Relaxed point defects in MgGeP2 (I-42d)

Each is one defect in a periodic cell, named by the atoms that it adds and removes. Nearby atoms may have rearranged, and its site needn't be the most stable one. Unless it was free, the lattice is the bulk crystal's, which may come from another functional.

Cr in place of one Ge atom (CrGe11Mg12P24, atomic moments summing to 1.9 μB), relaxed in r2SCAN:
48
Lattice="2.8827 -8.648 -5.3072 2.8827 8.648 -5.3072 8.648 -2.8827 5.3072" pbc="T T T"
Mg 5.752 -2.846 -7.909
Mg 5.771 2.846 -7.898
P 4.32 -4.501 -6.619
P 7.209 -1.201 -6.603
P 4.308 1.202 -6.601
Ge 5.753 -5.775 -5.293
Mg 2.877 -2.886 -5.286
Mg 8.615 -2.889 -5.312
Cr 5.747 -0.014 -5.312
Ge 11.544 -0.012 -5.304
Mg 8.661 2.854 -5.28
Ge 5.767 5.775 -5.294
P 4.485 -7.219 -3.969
P 7.041 -4.346 -3.967
P 12.801 -4.324 -3.989
P 4.566 -1.461 -4.008
P 10.242 -1.446 -4.006
P 6.938 1.441 -4.026
P 4.463 4.361 -3.972
Ge 5.788 -8.646 -2.663
Ge 11.509 -2.888 -2.67
Mg 2.916 -0.009 -2.699
Mg 8.609 0.003 -2.717
Ge 5.739 2.91 -2.652
Mg 8.661 -5.777 -2.648
Ge 5.769 -2.919 -2.633
P 10.064 1.615 -1.365
P 10.105 -9.916 -1.331
P 7.224 -7.383 -1.316
P 4.329 -4.164 -1.285
P 10.088 -4.155 -1.319
P 1.46 -1.619 -1.345
P 7.213 -1.624 -1.337
P 4.314 1.625 -1.327
P 7.196 4.159 -1.327
Ge 8.656 -2.874 0
Mg 0.011 -0.012 -0.012
Mg 5.772 0.004 -0.025
Mg 11.528 0.025 -0.024
Ge 8.644 2.881 -0.005
P 7.388 -4.324 1.323
P 4.176 -1.434 1.323
P 9.94 -1.434 1.319
P 7.378 1.434 1.318
P 9.94 -7.235 1.356
Ge 8.656 -5.773 2.641
Ge 8.661 0 2.643
Mg 5.773 -2.884 2.655

Cr in place of one Ge atom (CrGe11Mg12P24, charge -2, atomic moments summing to 3 μB), relaxed in r2SCAN:
48
Lattice="2.8827 -8.648 -5.3072 2.8827 8.648 -5.3072 8.648 -2.8827 5.3072" pbc="T T T"
Mg 5.775 -0.018 -10.576
Ge 8.698 -0.062 -7.96
Mg 5.787 -2.798 -7.879
Mg 5.736 2.787 -7.859
P 4.319 -4.505 -6.644
P 7.281 -1.247 -6.613
P 4.229 1.266 -6.56
Ge 5.755 -5.799 -5.317
Mg 8.602 -2.875 -5.313
Cr 5.763 -0.01 -5.295
Ge 11.518 -0.007 -5.289
Mg 8.677 2.852 -5.249
P 7.03 -4.367 -3.987
P 4.491 -1.55 -4.038
P 10.197 -1.423 -4
P 7.016 1.508 -3.998
P 4.474 4.387 -3.959
P 4.513 -7.233 -3.949
P 12.777 -4.296 -3.928
Mg 2.955 -0.044 -2.755
Mg 8.657 -5.784 -2.681
Ge 5.692 -2.953 -2.682
Mg 8.583 0.052 -2.709
Ge 5.808 2.938 -2.68
Ge 11.484 -2.812 -2.621
Mg 8.65 5.767 -2.647
P 7.201 -1.664 -1.392
P 4.323 1.641 -1.385
P 10.099 -9.923 -1.307
P 7.24 -7.376 -1.333
P 4.321 -4.218 -1.271
P 10.067 -4.169 -1.333
P 1.467 -1.597 -1.329
P 10.075 1.64 -1.33
P 7.202 4.195 -1.28
Mg 5.786 0.005 -0.113
Mg 11.499 -5.798 0.018
Ge 2.901 -2.884 0.004
Ge 8.641 -2.881 -0.021
Mg 11.53 0.05 -0.009
Ge 8.655 2.916 0.011
P 7.397 -4.315 1.34
P 4.23 -1.429 1.265
P 9.929 -1.441 1.31
P 7.379 1.42 1.29
P 9.933 -7.249 1.364
Ge 8.652 -0.016 2.64
Ge 8.67 -5.766 2.66

Cr in place of one Ge atom (CrGe11Mg12P24, charge -4, atomic moments summing to 3.1 μB), loosely relaxed in r2SCAN:
48
Lattice="2.8827 -8.648 -5.3072 2.8827 8.648 -5.3072 8.648 -2.8827 5.3072" pbc="T T T"
Mg 5.745 0 -10.569
Mg 5.803 -2.819 -7.987
Ge 8.691 -0.091 -7.999
Mg 5.717 2.812 -7.948
P 4.334 -4.471 -6.701
P 7.231 -1.253 -6.718
P 4.265 1.285 -6.666
Ge 5.723 -5.782 -5.331
Mg 2.909 -2.867 -5.297
Mg 8.533 -2.813 -5.335
Cr 5.765 0.005 -5.31
Ge 11.481 -0.02 -5.269
Mg 2.946 2.869 -5.325
Mg 8.634 2.776 -5.21
P 4.505 -7.221 -3.967
P 7.002 -4.354 -3.995
P 10.097 -1.393 -3.973
P 4.524 4.324 -3.961
P 12.749 -4.281 -3.938
P 4.494 -1.527 -3.947
P 7.034 1.458 -3.873
Mg 8.644 -5.782 -2.69
Ge 11.463 -2.759 -2.653
Mg 2.956 -0.053 -2.692
Ge 5.668 -2.961 -2.644
Mg 8.593 0.06 -2.585
Ge 5.867 2.937 -2.632
Ge 11.543 2.869 -2.642
P 10.08 -4.173 -1.354
P 7.198 -1.681 -1.354
P 4.323 1.663 -1.353
P 10.078 -9.899 -1.285
P 7.227 -7.382 -1.346
P 4.315 -4.286 -1.259
P 1.45 -1.595 -1.298
P 10.113 1.628 -1.248
P 7.21 4.267 -1.25
Mg 5.805 0.021 -0.116
Ge 2.92 -2.917 -0.001
Ge 8.655 -2.911 -0.011
Ge 8.653 2.93 0.011
P 4.271 -1.445 1.227
P 9.931 -7.195 1.304
P 7.383 -4.341 1.348
P 9.991 -1.475 1.283
P 7.393 1.436 1.295
Ge 8.672 -0.051 2.614
Mg 5.787 -2.865 2.652

Cr in place of one Ge atom (CrGe11Mg12P24, charge -3, atomic moments summing to 3.5 μB), relaxed in r2SCAN:
48
Lattice="2.8827 -8.648 -5.3072 2.8827 8.648 -5.3072 8.648 -2.8827 5.3072" pbc="T T T"
Mg 5.772 -0.009 -10.558
Mg 5.791 -2.822 -7.96
Mg 5.72 2.793 -7.904
P 4.316 -4.475 -6.657
P 7.23 -1.235 -6.735
P 4.242 1.258 -6.635
Mg 8.537 -2.799 -5.351
Ge 5.748 -5.764 -5.318
Mg 2.906 -2.85 -5.271
Cr 5.772 0 -5.319
Ge 11.505 0.022 -5.304
Mg 2.917 2.869 -5.318
Ge 5.791 5.729 -5.301
Mg 8.62 2.773 -5.212
P 4.523 -7.212 -3.967
P 7.029 -4.334 -3.991
P 4.516 -1.504 -3.954
P 10.164 -1.391 -4.028
P 4.492 4.334 -3.966
P 12.759 -4.287 -3.939
P 7.015 1.439 -3.882
Ge 5.817 -8.731 -2.702
Mg 8.649 -5.771 -2.69
Ge 11.466 -2.78 -2.658
Mg 2.958 -0.047 -2.691
Ge 5.68 -2.956 -2.648
Mg 8.616 0.046 -2.63
Ge 5.84 2.93 -2.645
Ge 11.553 2.874 -2.635
P 7.22 -7.37 -1.362
P 7.224 -1.693 -1.368
P 4.319 1.666 -1.356
P 10.099 -9.912 -1.303
P 4.318 -4.265 -1.262
P 10.079 -4.17 -1.341
P 1.458 -1.607 -1.3
P 10.106 1.633 -1.28
P 7.195 4.229 -1.248
Mg 5.801 0.002 -0.147
Ge 8.644 -2.917 0.001
Ge 8.654 2.926 0.011
P 4.261 -1.448 1.227
P 9.94 -7.209 1.332
P 9.935 -1.464 1.333
P 7.374 1.419 1.283
P 7.374 -4.35 1.35
Ge 8.655 -0.012 2.638
Mg 5.77 -2.88 2.662

Cr in place of one Ge atom (CrGe11Mg12P24, charge -1, atomic moments summing to 2.5 μB), relaxed in r2SCAN:
48
Lattice="2.8827 -8.648 -5.3072 2.8827 8.648 -5.3072 8.648 -2.8827 5.3072" pbc="T T T"
Mg 5.778 -0.016 -10.595
Ge 8.666 -0.017 -7.953
Mg 5.767 -2.825 -7.905
Mg 5.761 2.809 -7.877
P 4.318 -4.507 -6.645
P 7.177 -1.178 -6.612
P 4.32 1.181 -6.59
Ge 5.759 -5.788 -5.324
Mg 8.568 -2.843 -5.316
Ge 11.528 -0.016 -5.296
Mg 2.916 2.889 -5.337
Ge 5.78 5.764 -5.292
Cr 5.763 0.01 -5.202
P 4.476 -1.557 -4.06
P 4.505 -7.216 -3.971
P 7.025 -4.352 -3.984
P 12.786 -4.318 -3.966
P 10.219 -1.441 -3.997
P 7.052 1.544 -4.021
P 4.473 4.365 -3.963
Mg 8.654 -5.778 -2.681
Ge 5.714 -2.929 -2.67
Mg 2.93 -0.04 -2.736
Mg 8.608 0.039 -2.71
Ge 5.793 2.929 -2.664
Ge 11.502 -2.864 -2.645
Mg 8.646 5.764 -2.636
P 7.198 -1.637 -1.376
P 4.33 1.623 -1.37
P 10.106 -9.925 -1.317
P 7.239 -7.379 -1.328
P 4.331 -4.189 -1.279
P 10.066 -4.167 -1.334
P 1.468 -1.611 -1.327
P 10.08 1.625 -1.333
P 7.182 4.194 -1.281
Mg 5.771 -0.004 -0.054
Mg 5.837 -5.754 0.031
Mg 11.472 -5.824 0.004
Ge 8.647 -2.872 -0.021
Ge 8.643 2.898 0.002
P 7.407 -4.3 1.348
P 4.19 -1.433 1.316
P 9.938 -1.437 1.301
P 7.378 1.423 1.303
P 9.924 -7.259 1.374
Ge 8.657 -0.015 2.634
Ge 8.667 -5.768 2.658

Cr in place of one Ge atom (CrGe11Mg12P24, charge +1, atomic moments summing to 1.2 μB), loosely relaxed in r2SCAN:
48
Lattice="2.8827 -8.648 -5.3072 2.8827 8.648 -5.3072 8.648 -2.8827 5.3072" pbc="T T T"
Mg 5.745 -2.865 -7.893
Mg 5.779 2.841 -7.872
P 4.322 -4.514 -6.612
P 7.201 -1.158 -6.576
P 4.306 1.149 -6.574
Ge 5.746 -5.801 -5.294
Mg 8.621 -2.922 -5.313
Cr 5.741 -0.029 -5.311
Mg 8.696 2.862 -5.272
P 6.883 1.443 -4.076
P 4.476 -7.228 -3.956
P 7.044 -4.373 -3.978
P 12.815 -4.335 -3.992
P 4.622 -1.481 -4.038
P 10.255 -1.461 -4.027
P 4.464 4.375 -3.983
Mg 8.621 -0.007 -2.757
Ge 5.81 -8.629 -2.664
Ge 11.501 -2.919 -2.682
Mg 2.914 -0.007 -2.743
Mg 8.667 -5.795 -2.648
Ge 5.798 -2.955 -2.619
Ge 5.713 2.918 -2.645
P 1.486 -1.614 -1.367
P 7.22 -1.614 -1.357
P 10.051 1.623 -1.396
P 10.123 -9.934 -1.338
P 7.234 -7.389 -1.294
P 4.337 -4.17 -1.268
P 10.085 -4.168 -1.317
P 4.312 1.602 -1.335
P 7.201 4.149 -1.339
Ge 8.689 -8.678 -0.006
Mg 11.499 -5.795 0.019
Ge 2.895 -2.858 0.012
Ge 8.661 -2.866 -0.014
Mg 0.028 -0.025 -0.025
Mg 5.777 -0.005 -0.018
Mg 11.52 0.051 -0.041
Ge 8.643 2.87 -0.007
P 7.406 -4.312 1.324
P 4.181 -1.436 1.337
P 9.943 -1.425 1.294
P 7.385 1.427 1.316
P 9.94 -7.258 1.376
Ge 8.668 -5.767 2.638
Ge 8.665 -0.006 2.641
Mg 5.782 -2.888 2.656

Fe in place of one Ge atom (FeGe11Mg12P24, charge -2, atomic moments summing to 3.4 μB), loosely relaxed in r2SCAN:
48
Lattice="2.8827 -8.648 -5.3072 2.8827 8.648 -5.3072 8.648 -2.8827 5.3072" pbc="T T T"
Mg 5.771 -0.007 -10.574
Ge 8.673 -0.073 -7.971
Mg 5.803 -2.819 -7.935
Mg 5.721 2.812 -7.905
P 4.327 -4.469 -6.639
P 7.209 -1.214 -6.642
P 4.287 1.235 -6.598
Ge 5.752 -5.78 -5.316
Mg 2.902 -2.854 -5.263
Mg 8.56 -2.841 -5.339
Fe 5.761 0 -5.305
Ge 11.513 0.001 -5.317
Mg 2.912 2.872 -5.325
Ge 5.773 5.736 -5.313
Mg 8.638 2.814 -5.234
P 4.517 -7.219 -3.959
P 7.011 -4.34 -3.974
P 4.545 -1.475 -3.992
P 10.203 -1.428 -4.025
P 6.981 1.449 -3.972
P 4.495 4.333 -3.961
P 12.767 -4.3 -3.949
Mg 8.651 -5.769 -2.678
Mg 2.942 -0.047 -2.71
Mg 8.6 0.043 -2.701
Ge 5.694 -2.922 -2.641
Ge 11.5 -2.8 -2.643
Ge 5.821 2.902 -2.645
Ge 11.548 2.869 -2.629
P 7.216 -1.644 -1.364
P 4.321 1.631 -1.35
P 10.094 -9.932 -1.319
P 7.217 -7.371 -1.35
P 4.322 -4.238 -1.276
P 10.089 -4.166 -1.342
P 1.454 -1.595 -1.312
P 10.087 1.602 -1.313
P 7.196 4.214 -1.275
Mg 5.792 0.006 -0.077
Ge 8.651 -2.891 -0.022
Ge 8.657 2.913 -0.009
P 9.921 -7.216 1.328
P 7.403 -4.34 1.334
P 4.208 -1.443 1.256
P 9.922 -1.449 1.328
P 7.397 1.432 1.306
Mg 5.766 -2.889 2.64
Ge 8.662 -0.007 2.662

Fe in place of one Ge atom (FeGe11Mg12P24, atomic moments summing to 3.5 μB), loosely relaxed in r2SCAN:
48
Lattice="2.8827 -8.648 -5.3072 2.8827 8.648 -5.3072 8.648 -2.8827 5.3072" pbc="T T T"
Mg 5.752 -2.844 -7.921
Ge 8.638 0 -7.913
Mg 5.744 2.856 -7.894
P 4.334 -4.507 -6.63
P 4.293 1.219 -6.58
P 7.189 -1.253 -6.548
Ge 5.757 -5.806 -5.312
Mg 8.621 -2.908 -5.287
Fe 5.734 -0.002 -5.292
Ge 11.531 -0.022 -5.307
Mg 8.67 2.879 -5.248
P 4.577 -1.536 -4.073
P 7.029 -4.38 -3.967
P 12.788 -4.311 -3.974
P 10.23 -1.444 -4
P 6.979 1.449 -4.015
P 4.488 4.366 -3.975
P 4.481 -7.22 -3.946
Mg 2.95 -0.002 -2.777
Mg 8.659 -5.801 -2.655
Mg 8.618 0.026 -2.702
Ge 5.775 2.914 -2.664
Ge 5.774 -2.93 -2.639
Ge 11.508 -2.858 -2.65
P 1.483 -1.573 -1.375
P 4.33 1.6 -1.36
P 10.08 1.628 -1.354
P 10.101 -9.93 -1.33
P 7.212 -7.373 -1.299
P 4.319 -4.171 -1.282
P 10.084 -4.168 -1.34
P 7.201 -1.609 -1.341
P 7.202 4.178 -1.314
Mg 11.5 -5.806 -0.002
Ge 2.88 -2.851 -0.004
Ge 8.654 -2.876 -0.031
Mg 0.013 -0.009 -0.005
Mg 5.764 0.007 -0.007
Mg 11.533 0.047 -0.029
Ge 8.652 2.894 -0.011
P 7.406 -4.3 1.332
P 4.146 -1.424 1.345
P 9.928 -1.432 1.289
P 7.402 1.43 1.317
P 9.911 -7.235 1.351
Ge 8.663 -5.754 2.652
Mg 5.765 -2.877 2.653
Ge 8.667 -0.013 2.651

Fe in place of one Ge atom (FeGe11Mg12P24, charge +2, atomic moments summing to 1.8 μB), loosely relaxed in r2SCAN:
48
Lattice="2.8827 -8.648 -5.3072 2.8827 8.648 -5.3072 8.648 -2.8827 5.3072" pbc="T T T"
Mg 5.736 -2.873 -7.908
Mg 5.783 2.867 -7.9
P 4.331 -4.499 -6.591
P 4.377 1.127 -6.565
P 7.144 -1.143 -6.515
Ge 5.751 -5.788 -5.285
Mg 2.864 -2.9 -5.273
Mg 8.659 -2.926 -5.317
Fe 5.741 -0.016 -5.324
P 4.673 -1.391 -4.075
P 6.85 1.376 -4.114
P 4.463 -7.221 -3.964
P 7.048 -4.343 -3.974
P 12.826 -4.35 -4.019
P 10.28 -1.465 -4.005
P 4.459 4.345 -3.999
Ge 11.53 -2.954 -2.68
Mg 2.897 0.014 -2.725
Mg 8.626 -0.025 -2.745
Ge 5.773 -8.603 -2.647
Mg 8.667 -5.774 -2.619
Ge 5.828 -2.914 -2.609
Ge 5.688 2.892 -2.647
P 1.47 -1.611 -1.379
P 10.042 1.619 -1.404
P 7.202 4.116 -1.373
P 10.111 -9.913 -1.343
P 7.201 -7.384 -1.278
P 4.315 -4.119 -1.301
P 10.099 -4.144 -1.288
P 7.211 -1.581 -1.318
P 4.307 1.584 -1.312
Mg 11.509 0.037 -0.055
Ge 8.682 -8.669 -0.002
Mg 5.784 -5.753 0.014
Ge 2.87 -2.843 0.014
Ge 8.661 -2.847 0.007
Mg 5.756 -0.001 0.045
Ge 8.632 2.856 -0.007
P 7.392 -4.301 1.315
P 9.941 -1.405 1.308
P 7.376 1.441 1.345
P 9.925 -7.24 1.374
P 4.132 -1.444 1.382
Ge 8.646 -5.761 2.632
Mg 5.78 -2.881 2.661
Ge 8.666 0.018 2.658
Mg 8.663 -2.892 5.263

Fe in place of one Ge atom (FeGe11Mg12P24, charge +4), relaxed in r2SCAN:
48
Lattice="2.8827 -8.648 -5.3072 2.8827 8.648 -5.3072 8.648 -2.8827 5.3072" pbc="T T T"
Mg 5.754 -2.894 -7.896
Mg 5.78 2.844 -7.847
P 4.337 -4.508 -6.584
P 7.136 -1.094 -6.489
P 4.347 1.066 -6.505
Ge 5.759 -5.803 -5.293
Mg 8.659 -2.939 -5.333
Fe 5.743 -0.024 -5.315
Ge 5.773 5.792 -5.261
Mg 2.854 -2.93 -5.246
P 6.832 1.377 -4.178
P 4.735 -1.432 -4.117
P 4.463 -7.213 -3.956
P 7.038 -4.351 -3.969
P 12.833 -4.37 -4.006
P 10.271 -1.48 -4.03
P 4.477 4.313 -3.993
Mg 8.642 -0.039 -2.76
Ge 11.534 -2.95 -2.705
Mg 2.916 -0.004 -2.742
Ge 5.783 -8.586 -2.649
Mg 8.701 -5.75 -2.607
Ge 5.833 -2.928 -2.574
Ge 5.703 2.861 -2.636
Mg 8.663 5.767 -2.609
P 1.504 -1.627 -1.368
P 10.044 1.614 -1.423
P 7.199 4.088 -1.358
P 10.124 -9.906 -1.329
P 7.202 -7.373 -1.259
P 4.323 -4.131 -1.273
P 7.23 -1.583 -1.32
P 4.331 1.559 -1.296
P 10.136 -4.126 -1.247
Mg 11.508 0.041 -0.066
Ge 8.681 -8.664 0.006
Mg 5.816 -5.726 0.045
Ge 8.682 -2.823 0.024
Mg 0.034 -0.021 -0.043
Ge 8.654 2.833 -0.011
Mg 5.784 -0.027 0.065
P 9.961 -1.39 1.324
P 9.933 -7.27 1.4
P 7.422 -4.282 1.352
P 4.138 -1.443 1.411
P 7.379 1.443 1.364
Ge 8.672 -5.762 2.647
Ge 8.681 0.02 2.666

Fe in place of one Ge atom (FeGe11Mg12P24, charge -4, atomic moments summing to 2.4 μB), relaxed in r2SCAN:
48
Lattice="2.8827 -8.648 -5.3072 2.8827 8.648 -5.3072 8.648 -2.8827 5.3072" pbc="T T T"
Mg 5.759 -0.006 -10.564
Ge 8.659 -0.084 -7.971
Mg 5.821 -2.808 -7.945
Mg 5.705 2.777 -7.885
P 4.326 -4.469 -6.665
P 7.181 -1.196 -6.63
P 4.319 1.203 -6.561
Mg 8.562 -2.809 -5.361
Mg 2.938 2.871 -5.352
Ge 5.724 -5.784 -5.312
Mg 2.908 -2.858 -5.265
Fe 5.758 -0.001 -5.283
Mg 8.624 2.812 -5.229
P 7.014 -4.323 -4.008
P 4.531 -1.455 -4.015
P 10.188 -1.401 -4.023
P 6.982 1.432 -3.993
P 4.512 4.321 -3.953
P 4.486 -7.212 -3.942
P 12.769 -4.294 -3.934
Mg 8.631 -5.75 -2.679
Ge 5.66 -2.928 -2.671
Mg 2.944 -0.043 -2.705
Mg 8.586 0.049 -2.7
Ge 11.5 -2.765 -2.628
Ge 5.856 2.883 -2.642
Mg 8.667 5.755 -2.641
P 7.199 -7.336 -1.352
P 7.206 -1.665 -1.389
P 10.108 -9.926 -1.301
P 4.322 -4.265 -1.283
P 10.083 -4.183 -1.323
P 1.446 -1.597 -1.302
P 4.323 1.639 -1.326
P 10.094 1.607 -1.319
P 7.207 4.214 -1.257
Mg 5.794 -0.013 -0.086
Ge 8.617 -8.62 -0.016
Ge 2.92 -2.925 -0.004
Ge 8.649 -2.899 -0.023
Ge 8.67 2.906 0.009
P 9.949 -7.225 1.334
P 7.386 -4.329 1.329
P 4.252 -1.47 1.269
P 9.951 -1.438 1.301
P 7.371 1.427 1.312
Ge 8.666 -5.77 2.65
Ge 8.661 -0.021 2.642

Fe in place of one Ge atom (FeGe11Mg12P24, charge -3, atomic moments summing to 2.7 μB), loosely relaxed in r2SCAN:
48
Lattice="2.8827 -8.648 -5.3072 2.8827 8.648 -5.3072 8.648 -2.8827 5.3072" pbc="T T T"
Mg 5.768 -0.011 -10.568
Ge 8.652 -0.106 -7.967
Mg 5.817 -2.805 -7.935
Mg 5.711 2.79 -7.89
P 4.325 -4.454 -6.646
P 7.189 -1.211 -6.618
P 4.311 1.223 -6.558
Mg 8.559 -2.829 -5.352
Ge 5.746 -5.775 -5.316
Mg 2.904 -2.849 -5.253
Fe 5.762 0.004 -5.293
Ge 11.496 0.002 -5.314
Mg 2.924 2.865 -5.333
Ge 5.774 5.722 -5.312
Mg 8.633 2.808 -5.227
P 4.51 -7.223 -3.959
P 7.008 -4.33 -3.978
P 4.547 -1.457 -4.02
P 10.189 -1.422 -4.018
P 6.984 1.436 -3.989
P 4.5 4.325 -3.951
P 12.767 -4.298 -3.943
Mg 8.643 -5.766 -2.682
Ge 5.669 -2.91 -2.654
Mg 2.955 -0.046 -2.717
Mg 8.585 0.047 -2.704
Ge 11.518 -2.77 -2.628
Ge 5.852 2.888 -2.649
Ge 11.545 2.864 -2.631
P 7.208 -7.377 -1.361
P 7.211 -1.646 -1.363
P 10.089 -9.929 -1.314
P 4.318 -4.251 -1.278
P 10.094 -4.167 -1.349
P 1.455 -1.598 -1.313
P 4.322 1.642 -1.35
P 10.09 1.591 -1.311
P 7.205 4.225 -1.27
Mg 5.791 0.01 -0.086
Ge 8.659 -2.888 -0.029
Ge 8.666 2.916 -0.013
P 4.218 -1.452 1.244
P 9.922 -7.223 1.329
P 7.406 -4.338 1.328
P 9.926 -1.44 1.329
P 7.399 1.433 1.304
Mg 5.769 -2.888 2.637
Ge 8.663 -0.005 2.664

Fe in place of one Ge atom (FeGe11Mg12P24, charge -1, atomic moments summing to 4.1 μB), relaxed in r2SCAN:
48
Lattice="2.8827 -8.648 -5.3072 2.8827 8.648 -5.3072 8.648 -2.8827 5.3072" pbc="T T T"
Mg 5.771 -0.008 -10.59
Ge 8.673 -0.04 -7.969
Mg 5.786 -2.839 -7.937
Mg 5.739 2.831 -7.916
P 4.33 -4.482 -6.635
P 7.217 -1.225 -6.638
P 4.286 1.243 -6.611
Ge 5.758 -5.782 -5.317
Mg 2.886 -2.877 -5.28
Mg 8.589 -2.86 -5.323
Fe 5.755 -0.004 -5.303
Ge 11.525 -0.005 -5.31
Mg 8.653 2.838 -5.251
Mg 2.895 2.887 -5.319
P 4.51 -7.218 -3.965
P 7.016 -4.34 -3.975
P 12.776 -4.31 -3.96
P 4.537 -1.489 -3.991
P 10.217 -1.431 -4.011
P 6.984 1.458 -3.977
P 4.496 4.338 -3.97
Mg 8.651 -5.774 -2.671
Ge 11.503 -2.834 -2.652
Mg 2.923 -0.034 -2.711
Mg 8.611 0.031 -2.691
Ge 5.724 -2.922 -2.635
Ge 5.792 2.905 -2.644
Ge 11.544 2.875 -2.639
P 7.212 -1.633 -1.354
P 4.32 1.618 -1.35
P 10.098 -9.927 -1.32
P 7.218 -7.377 -1.335
P 4.323 -4.212 -1.282
P 10.087 -4.164 -1.339
P 1.453 -1.597 -1.324
P 10.084 1.61 -1.324
P 7.198 4.196 -1.293
Mg 5.784 0.005 -0.053
Ge 2.888 -2.892 -0.006
Ge 8.65 -2.888 -0.019
Ge 8.651 2.9 -0.007
P 9.922 -7.22 1.338
P 7.4 -4.33 1.334
P 4.192 -1.439 1.284
P 9.92 -1.446 1.321
P 7.391 1.432 1.313
Mg 5.769 -2.884 2.647
Ge 8.661 -0.006 2.658

Fe in place of one Ge atom (FeGe11Mg12P24, charge +1, atomic moments summing to 0.9 μB), loosely relaxed in r2SCAN:
48
Lattice="2.8827 -8.648 -5.3072 2.8827 8.648 -5.3072 8.648 -2.8827 5.3072" pbc="T T T"
Mg 5.746 -2.865 -7.904
Mg 5.782 2.865 -7.895
P 4.321 -4.49 -6.6
P 4.4 1.12 -6.559
P 7.137 -1.141 -6.533
Ge 5.749 -5.778 -5.291
Mg 2.869 -2.87 -5.278
Mg 8.639 -2.919 -5.326
Fe 5.749 -0.024 -5.321
Mg 8.658 2.866 -5.303
P 4.652 -1.371 -4.067
P 6.853 1.362 -4.116
P 4.468 -7.212 -3.968
P 7.045 -4.341 -3.977
P 12.828 -4.344 -4.015
P 10.277 -1.468 -4.015
P 4.463 4.358 -3.99
Mg 8.626 -0.015 -2.756
Ge 11.549 -2.925 -2.671
Mg 2.902 0.007 -2.717
Ge 5.708 2.877 -2.671
Ge 5.757 -8.623 -2.639
Mg 8.661 -5.771 -2.634
Ge 5.809 -2.887 -2.64
P 1.467 -1.614 -1.371
P 10.057 1.612 -1.398
P 7.2 4.124 -1.373
P 10.11 -9.915 -1.349
P 7.217 -7.385 -1.301
P 4.33 -4.127 -1.305
P 10.095 -4.142 -1.315
P 7.22 -1.584 -1.331
P 4.307 1.601 -1.322
Mg 11.539 0.026 -0.051
Ge 8.679 -8.665 -0.005
Ge 2.881 -2.854 0.009
Ge 8.662 -2.855 -0.004
Mg 5.759 0.002 0.019
Ge 8.64 2.865 -0.013
P 7.385 -4.313 1.304
P 9.947 -1.414 1.303
P 7.379 1.443 1.33
P 9.939 -7.235 1.363
P 4.141 -1.431 1.36
Ge 8.65 -5.762 2.627
Mg 5.773 -2.883 2.645
Ge 8.667 0.015 2.647
Mg 8.664 -2.889 5.269

Fe in place of one Ge atom (FeGe11Mg12P24, charge +3, atomic moments summing to 1.4 μB), loosely relaxed in r2SCAN:
48
Lattice="2.8827 -8.648 -5.3072 2.8827 8.648 -5.3072 8.648 -2.8827 5.3072" pbc="T T T"
Mg 5.738 -2.882 -7.931
Mg 5.79 2.867 -7.921
P 4.33 -4.475 -6.598
P 4.379 1.153 -6.585
P 7.145 -1.155 -6.526
Ge 5.756 -5.774 -5.29
Mg 8.647 -2.947 -5.299
Fe 5.74 -0.011 -5.319
Ge 11.554 -0.022 -5.295
P 4.662 -1.396 -4.056
P 6.871 1.377 -4.084
P 4.482 -7.22 -3.981
P 7.03 -4.343 -3.957
P 12.8 -4.325 -4.018
P 10.266 -1.468 -4.008
P 4.473 4.353 -3.999
Ge 11.516 -2.936 -2.663
Mg 2.887 0.011 -2.741
Mg 8.634 -0.043 -2.722
Ge 5.778 -8.596 -2.628
Mg 8.664 -5.777 -2.622
Ge 5.827 -2.909 -2.593
Ge 5.695 2.885 -2.64
P 1.468 -1.591 -1.384
P 10.046 1.604 -1.396
P 7.203 4.13 -1.377
P 10.086 -9.914 -1.349
P 7.21 -7.378 -1.275
P 10.103 -4.157 -1.292
P 4.315 -4.133 -1.305
P 7.214 -1.577 -1.312
P 4.286 1.588 -1.332
Mg 5.796 -5.752 0.016
Mg 11.5 -5.79 0.04
Ge 8.66 -2.867 -0.001
Ge 2.875 -2.845 0.004
Mg 5.767 0.003 0.029
Mg 11.526 0.032 -0.044
Ge 8.648 2.851 -0.007
P 7.411 -4.316 1.321
P 9.921 -1.392 1.292
P 7.379 1.447 1.337
P 9.918 -7.247 1.377
P 4.123 -1.419 1.366
Ge 8.656 -5.776 2.65
Mg 5.788 -2.899 2.637
Ge 8.67 0.015 2.676
Mg 8.666 -2.896 5.266
